Relaxed structures: P-4m2 InGaAs2(100) [zincblende (110)] on I4/mmm CsAuCl3(112)

3 cells of InGaAs2(100) on 1 of CsAuCl3(112), with [011] along [11-1]; the film is strained by +3.8% and +1.6% in the plane and −1.4% along its normal. The learned potential PET-MAD placed the film on the substrate, for up to three pairs of terminations. DFT then relaxed up to 6 Å on each side of the interface, with the rest of the substrate held and the rest of the film rigid, and the same atoms of each slab alone.

The interface (36 As, 12 Au, 36 Cl, 12 Cs, 18 Ga and 18 In atoms), relaxed in r2SCAN+rVV10:
132
Lattice="7.4756 0 0 0 10.3613 0 0 0 60.48" pbc="T T F"
Cl 2.501 0 7.199
Cl 6.343 5.174 7.176
Au 4.557 5.177 8.63
Au 4.325 0 8.662
Cl 4.383 2.367 8.667
Cl 4.383 7.991 8.671
Cs 0.665 2.608 8.906
Cs 0.665 7.751 8.901
Cl 2.778 5.175 10.117
Cl 6.052 0.001 10.249
Cl 6.422 5.183 10.858
Cl 2.251 10.356 10.925
Au 0.59 0 12.523
Cs 4.328 2.59 12.523
Cl 0.59 2.828 12.523
Au 0.59 5.181 12.523
Cl 0.59 7.533 12.523
Cs 4.328 7.771 12.523
Cl 6.399 0 14.125
Cl 2.221 5.181 14.219
Cl 2.55 0 14.562
Cl 5.847 5.181 14.655
Au 4.181 0 16.258
Cl 4.181 2.353 16.258
Cs 0.443 2.59 16.258
Au 4.181 5.181 16.258
Cs 0.443 7.771 16.258
Cl 4.181 8.009 16.258
Cl 2.514 5.181 17.86
Cl 5.811 0 17.954
Cl 6.14 5.181 18.297
Cl 1.962 0 18.39
Au 0.295 0 19.992
Cs 4.033 2.59 19.992
Cl 0.295 2.828 19.992
Au 0.295 5.181 19.992
Cl 0.295 7.533 19.992
Cs 4.033 7.771 19.992
Cl 6.104 0 21.595
Cl 1.925 5.181 21.689
Cl 2.255 0 22.031
Cl 5.552 5.181 22.125
Cl 3.909 7.986 23.608
Au 3.895 0.013 23.686
Cl 3.887 2.394 23.658
Cs 0.202 2.599 23.701
Au 3.959 5.172 23.799
Cs 0.193 7.71 23.829
Cl 5.612 0.037 25.274
Cl 2.308 5.174 25.413
Cl 6.292 4.868 26.043
Cl 1.501 0.167 26.194
Cs 4.059 7.816 26.971
Cs 3.899 2.545 27.149
Cl 7.443 7.489 27.861
Au 7.159 5.28 28.35
Au 1.685 9.985 28.49
Cl 0.065 2.977 28.78
Cl 5.683 9.97 29.087
Cl 3.263 5.684 29.323
As 4.514 2.543 30.636
As 2.298 9.313 30.681
As 7.365 5.709 30.815
Ga 4.538 0.108 30.949
Ga 2.169 6.816 30.933
Ga 6.793 3.268 31.123
In 5.753 6.853 32.656
In 0.834 10.177 32.696
In 3.322 3.334 32.767
As 5.765 9.463 32.828
As 0.808 2.447 32.87
As 3.28 5.972 32.931
As 7.185 5.852 34.72
As 4.689 2.393 34.825
Ga 7.054 3.315 34.833
As 2.205 9.322 34.797
Ga 4.579 10.242 34.844
Ga 2.07 6.829 34.873
As 0.773 2.519 36.85
In 3.317 3.324 36.852
As 3.265 5.973 36.85
In 5.809 6.778 36.852
As 5.757 9.426 36.85
In 0.826 10.232 36.852
As 4.71 2.405 38.886
Ga 7.078 3.342 38.885
As 7.202 5.859 38.886
Ga 2.094 6.795 38.885
As 2.218 9.312 38.886
Ga 4.586 10.249 38.885
As 0.773 2.519 40.919
In 3.317 3.324 40.921
As 3.265 5.973 40.919
In 5.809 6.778 40.921
As 5.757 9.426 40.919
In 0.826 10.232 40.921
As 4.71 2.405 42.955
Ga 7.078 3.342 42.954
As 7.202 5.859 42.955
Ga 2.094 6.795 42.954
As 2.218 9.312 42.955
Ga 4.586 10.249 42.954
As 0.773 2.519 44.988
In 3.317 3.324 44.99
As 3.265 5.973 44.988
In 5.809 6.778 44.99
As 5.757 9.426 44.988
In 0.826 10.232 44.99
As 4.71 2.405 47.024
Ga 7.078 3.342 47.023
As 7.202 5.859 47.024
Ga 2.094 6.795 47.023
As 2.218 9.312 47.024
Ga 4.586 10.249 47.023
In 3.313 3.341 49.044
In 5.805 6.794 49.044
In 0.821 10.248 49.044
As 0.753 2.546 49.065
As 3.245 6 49.065
As 5.737 9.453 49.065
As 4.716 2.403 51.117
Ga 7.081 3.347 51.147
As 7.208 5.857 51.117
Ga 2.098 6.801 51.147
As 2.224 9.311 51.117
Ga 4.589 10.255 51.147
In 0.478 0.122 52.661
In 2.97 3.575 52.661
In 5.462 7.029 52.661
As 0.612 2.648 53.292
As 3.104 6.102 53.292
As 5.595 9.555 53.292

The strained slab of P-4m2 InGaAs2(100) [zincblende (110)] alone (36 As, 18 Ga and 18 In atoms), relaxed in r2SCAN+rVV10:
72
Lattice="7.4756 0 0 0 10.3613 0 0 0 35.84" pbc="T T F"
As 4.619 2.449 6.52
As 7.113 5.903 6.522
As 2.128 9.358 6.52
Ga 4.25 0.1 7.276
Ga 6.741 3.553 7.276
Ga 1.759 7.009 7.276
In 3.347 3.305 8.698
In 5.839 6.758 8.699
In 0.855 10.213 8.698
As 0.804 2.496 8.862
As 3.296 5.95 8.862
As 5.788 9.403 8.862
As 4.689 2.395 10.816
As 7.182 5.849 10.817
As 2.197 9.303 10.816
Ga 7.068 3.327 10.88
Ga 2.085 6.781 10.88
Ga 4.577 10.235 10.88
As 0.779 2.505 12.884
In 3.324 3.31 12.887
As 3.271 5.959 12.884
In 5.816 6.764 12.887
As 5.763 9.412 12.884
In 0.832 10.218 12.887
As 4.716 2.391 14.921
Ga 7.084 3.328 14.919
As 7.208 5.845 14.921
Ga 2.1 6.782 14.919
As 2.224 9.299 14.921
Ga 4.592 10.235 14.919
As 0.779 2.505 16.954
In 3.324 3.31 16.956
As 3.271 5.959 16.954
In 5.816 6.764 16.956
As 5.763 9.412 16.954
In 0.832 10.218 16.956
As 4.716 2.391 18.99
Ga 7.084 3.328 18.988
As 7.208 5.845 18.99
Ga 2.1 6.782 18.988
As 2.224 9.299 18.99
Ga 4.592 10.235 18.988
As 0.779 2.505 21.023
In 3.324 3.31 21.025
As 3.271 5.959 21.023
In 5.816 6.764 21.025
As 5.763 9.412 21.023
In 0.832 10.218 21.025
As 4.716 2.391 23.059
Ga 7.084 3.328 23.057
As 7.208 5.845 23.059
Ga 2.1 6.782 23.057
As 2.224 9.299 23.059
Ga 4.592 10.235 23.057
As 0.76 2.532 25.099
In 3.32 3.327 25.079
As 3.252 5.986 25.099
In 5.812 6.78 25.079
As 5.744 9.44 25.099
In 0.828 10.234 25.079
As 4.723 2.389 27.152
Ga 7.088 3.333 27.181
As 7.215 5.843 27.152
Ga 2.104 6.787 27.181
As 2.231 9.297 27.152
Ga 4.596 10.241 27.181
In 0.484 0.108 28.696
In 2.976 3.561 28.696
In 5.468 7.015 28.696
As 0.618 2.634 29.326
As 3.11 6.088 29.326
As 5.602 9.541 29.326

The interface (36 As, 12 Au, 36 Cl, 12 Cs, 18 Ga and 18 In atoms), relaxed in r2SCAN+rVV10:
132
Lattice="7.4756 0 0 0 10.3613 0 0 0 60.48" pbc="T T F"
Cl 2.501 0 7.139
Cl 6.343 5.174 7.116
Au 4.325 0 8.602
Cl 4.383 2.367 8.607
Au 4.557 5.177 8.57
Cl 4.383 7.991 8.611
Cs 0.665 2.608 8.846
Cs 0.665 7.751 8.841
Cl 2.778 5.175 10.058
Cl 6.052 0.001 10.189
Cl 6.422 5.183 10.798
Cl 2.251 10.356 10.865
Au 0.59 0 12.463
Cs 4.328 2.59 12.463
Cl 0.59 2.828 12.463
Au 0.59 5.181 12.463
Cl 0.59 7.533 12.463
Cs 4.328 7.771 12.463
Cl 6.399 0 14.065
Cl 2.221 5.181 14.159
Cl 2.55 0 14.502
Cl 5.847 5.181 14.595
Au 4.181 0 16.198
Cl 4.181 2.353 16.198
Cs 0.443 2.59 16.198
Au 4.181 5.181 16.198
Cs 0.443 7.771 16.198
Cl 4.181 8.009 16.198
Cl 2.514 5.181 17.8
Cl 5.811 0 17.894
Cl 6.14 5.181 18.237
Cl 1.962 0 18.33
Au 0.295 0 19.933
Cs 4.033 2.59 19.933
Cl 0.295 2.828 19.933
Au 0.295 5.181 19.933
Cl 0.295 7.533 19.933
Cs 4.033 7.771 19.933
Cl 6.104 0 21.535
Cl 1.925 5.181 21.629
Cl 2.255 0 21.972
Cl 5.552 5.181 22.065
Au 3.873 0.002 23.649
Cl 3.877 2.371 23.602
Cs 0.158 7.772 23.64
Cl 3.868 7.988 23.62
Cs 0.15 2.605 23.652
Au 3.929 5.158 23.714
Cl 5.568 0.021 25.246
Cl 2.229 5.14 25.281
Cl 5.933 5.128 25.875
Cl 1.467 0.385 26.148
Cs 3.88 2.585 27.129
Cl 0.275 7.669 27.141
Cs 3.957 7.829 27.1
Au 0.102 5.401 27.647
Cl 7.288 3.16 28.434
Au 1.317 10.308 28.479
Cl 5.429 10.27 28.837
Cl 2.189 5.539 29.026
As 6.321 6.423 30.56
As 3.95 2.933 30.71
As 1.703 9.697 30.742
In 4.142 0.345 30.888
In 6.391 3.83 30.899
In 1.33 7.087 30.952
Ga 0.422 0.218 32.677
As 0.543 2.725 32.668
Ga 5.371 7.086 32.704
Ga 2.907 3.663 32.75
As 2.996 6.164 32.769
As 5.576 9.6 32.77
In 6.628 3.634 34.731
In 4.135 0.198 34.752
As 4.071 2.844 34.791
As 6.54 6.291 34.771
In 1.605 7.125 34.779
As 1.58 9.777 34.755
Ga 0.408 0.208 36.797
As 0.532 2.725 36.799
Ga 2.899 3.662 36.797
As 3.023 6.179 36.799
Ga 5.391 7.116 36.797
As 5.515 9.633 36.799
In 4.123 0.191 38.834
As 4.07 2.839 38.831
In 6.615 3.645 38.834
As 6.562 6.293 38.831
In 1.631 7.098 38.834
As 1.578 9.747 38.831
Ga 0.408 0.208 40.866
As 0.532 2.725 40.868
Ga 2.899 3.662 40.866
As 3.023 6.179 40.868
Ga 5.391 7.116 40.866
As 5.515 9.633 40.868
In 4.123 0.191 42.903
As 4.07 2.839 42.9
In 6.615 3.645 42.903
As 6.562 6.293 42.9
In 1.631 7.098 42.903
As 1.578 9.747 42.9
Ga 0.408 0.208 44.935
As 0.532 2.725 44.937
Ga 2.899 3.662 44.935
As 3.023 6.179 44.937
Ga 5.391 7.116 44.935
As 5.515 9.633 44.937
In 4.123 0.191 46.972
As 4.07 2.839 46.97
In 6.615 3.645 46.972
As 6.562 6.293 46.97
In 1.631 7.098 46.972
As 1.578 9.747 46.97
Ga 0.393 0.208 48.98
As 0.506 2.732 49.036
Ga 2.885 3.662 48.98
As 2.998 6.185 49.036
Ga 5.376 7.115 48.98
As 5.49 9.639 49.036
As 4.091 2.831 51.001
As 6.582 6.285 51.001
As 1.599 9.739 51.001
In 4.145 0.185 51.166
In 6.637 3.639 51.166
In 1.653 7.093 51.166
Ga 0.072 0.421 52.599
Ga 2.564 3.875 52.599
Ga 5.056 7.329 52.599
As 0.435 2.781 53.346
As 2.926 6.235 53.346
As 5.418 9.689 53.346

The strained slab of P-4m2 InGaAs2(100) [zincblende (110)] alone (36 As, 18 Ga and 18 In atoms), relaxed in r2SCAN+rVV10:
72
Lattice="7.4756 0 0 0 10.3613 0 0 0 35.84" pbc="T T F"
As 3.907 2.949 6.529
As 6.399 6.403 6.529
As 1.415 9.857 6.529
In 3.774 0.424 7.145
In 6.266 3.878 7.145
In 1.282 7.332 7.145
Ga 0.412 0.187 8.666
As 0.534 2.704 8.683
Ga 2.904 3.641 8.666
As 3.025 6.157 8.683
Ga 5.396 7.094 8.666
As 5.517 9.611 8.683
As 4.041 2.846 10.744
As 6.533 6.3 10.744
As 1.549 9.754 10.744
In 4.116 0.185 10.751
In 6.608 3.639 10.751
In 1.624 7.093 10.751
Ga 0.395 0.193 12.781
As 0.52 2.71 12.783
Ga 2.887 3.647 12.781
As 3.011 6.164 12.783
Ga 5.379 7.101 12.781
As 5.503 9.617 12.783
In 4.111 0.176 14.818
As 4.058 2.824 14.815
In 6.603 3.629 14.818
As 6.55 6.278 14.815
In 1.619 7.083 14.818
As 1.566 9.732 14.815
Ga 0.395 0.193 16.85
As 0.52 2.71 16.852
Ga 2.887 3.647 16.85
As 3.011 6.164 16.852
Ga 5.379 7.101 16.85
As 5.503 9.617 16.852
In 4.111 0.176 18.887
As 4.058 2.824 18.884
In 6.603 3.629 18.887
As 6.55 6.278 18.884
In 1.619 7.083 18.887
As 1.566 9.732 18.884
Ga 0.395 0.193 20.919
As 0.52 2.71 20.921
Ga 2.887 3.647 20.919
As 3.011 6.164 20.921
Ga 5.379 7.101 20.919
As 5.503 9.617 20.921
In 4.111 0.176 22.956
As 4.058 2.824 22.953
In 6.603 3.629 22.956
As 6.55 6.278 22.953
In 1.619 7.083 22.956
As 1.566 9.732 22.953
Ga 0.381 0.193 24.964
As 0.494 2.716 25.019
Ga 2.872 3.647 24.964
As 2.986 6.17 25.019
Ga 5.364 7.1 24.964
As 5.478 9.624 25.019
As 4.079 2.816 26.984
As 6.57 6.27 26.984
As 1.587 9.724 26.984
In 4.133 0.17 27.15
In 6.625 3.624 27.15
In 1.641 7.078 27.15
Ga 0.06 0.406 28.583
Ga 2.552 3.86 28.583
Ga 5.043 7.314 28.583
As 0.422 2.766 29.33
As 2.914 6.22 29.33
As 5.406 9.674 29.33
